Relaxed point defects in Sc3GaN (Pm-3m)

Each is one defect in a periodic cell, named by the atoms that it adds and removes. Nearby atoms may have rearranged, and its site needn't be the most stable one. Unless it was free, the lattice is the bulk crystal's, which may come from another functional.

One interstitial Cl atom (ClGa16N16Sc48), relaxed in PBEsol with the lattice free:
81
Lattice="-8.706 -8.706 0 0 -8.706 -8.7077 17.4121 -17.4121 -17.4154" pbc="T T T"
Sc 8.711 -32.481 -23.86
Sc 15.077 -26.115 -23.86
Sc 15.224 -23.923 -21.756
Ga 13.064 -21.762 -21.761
N 6.519 -28.307 -19.61
Sc 6.487 -26.115 -19.643
Sc 8.711 -23.892 -19.643
N 10.902 -23.924 -19.61
Sc 10.903 -21.757 -19.581
N 10.887 -19.586 -19.581
Sc 13.059 -19.601 -19.581
Ga 8.711 -26.115 -18
Ga 4.348 -26.115 -17.415
Sc 2.172 -23.948 -17.412
Sc 6.526 -23.93 -17.435
Sc 10.896 -23.93 -17.435
Ga 8.711 -21.753 -17.415
Ga 13.064 -21.762 -17.422
Sc 6.544 -19.577 -17.412
Sc 10.878 -19.577 -17.412
Sc 15.232 -19.595 -17.435
Ga 8.711 -17.409 -17.392
Sc 4.349 -23.911 -15.253
Sc 2.209 -21.771 -15.253
Sc 6.507 -21.754 -15.253
Sc 4.366 -19.614 -15.253
N 6.514 -23.918 -15.244
N 2.202 -19.606 -15.244
N 6.539 -19.582 -15.238
Sc 8.711 -19.587 -15.226
N 10.883 -19.582 -15.238
Sc 6.534 -17.409 -15.226
Sc 10.888 -17.409 -15.226
N 6.539 -15.237 -15.238
Sc 8.711 -15.232 -15.226
N 10.883 -15.237 -15.238
Sc 6.516 -19.605 -13.065
Ga 8.711 -17.409 -13.078
Sc 6.516 -15.214 -13.065
Sc 10.906 -15.214 -13.065
Ga 4.358 -13.056 -13.053
Sc -2.188 -19.602 -13.048
Sc 2.197 -19.602 -13.048
Ga 4.37 -17.409 -13.047
Sc 2.197 -15.217 -13.048
Ga 8.711 -13.068 -13.047
Ga 0.005 -17.409 -12.801
Sc -2.178 -17.409 -10.868
Sc 2.188 -17.409 -10.868
N -2.171 -15.233 -10.873
Sc 0.005 -15.226 -10.868
N 2.181 -15.233 -10.873
Sc 4.353 -15.218 -10.873
N 6.519 -15.218 -10.903
Sc 2.197 -13.061 -10.873
Sc 6.519 -13.051 -10.873
Sc 4.363 -10.895 -10.873
N 6.535 -10.88 -10.873
Sc 8.711 -10.886 -10.868
Ga -4.338 -17.409 -8.707
Sc -2.162 -15.242 -8.704
Ga 0.005 -13.066 -8.707
Ga 4.358 -13.056 -8.715
Sc 2.19 -10.889 -8.727
Cl 0.005 -8.703 -6.915
N -6.504 -15.212 -6.537
Sc -4.34 -15.205 -6.545
Sc -2.199 -13.065 -6.545
Sc -6.497 -13.048 -6.545
Sc -4.357 -10.908 -6.545
N -2.192 -10.9 -6.537
Sc 0.005 -11.043 -6.444
Sc 2.345 -8.703 -6.444
Sc -6.506 -10.899 -4.358
Ga -4.36 -8.703 -4.34
Ga 0.005 -4.339 -4.34
Sc -8.701 -10.927 -2.228
N -6.51 -10.895 -2.195
Sc -6.477 -8.703 -2.228
Sc -4.343 -6.512 -2.166
Sc -2.187 -4.355 -2.166
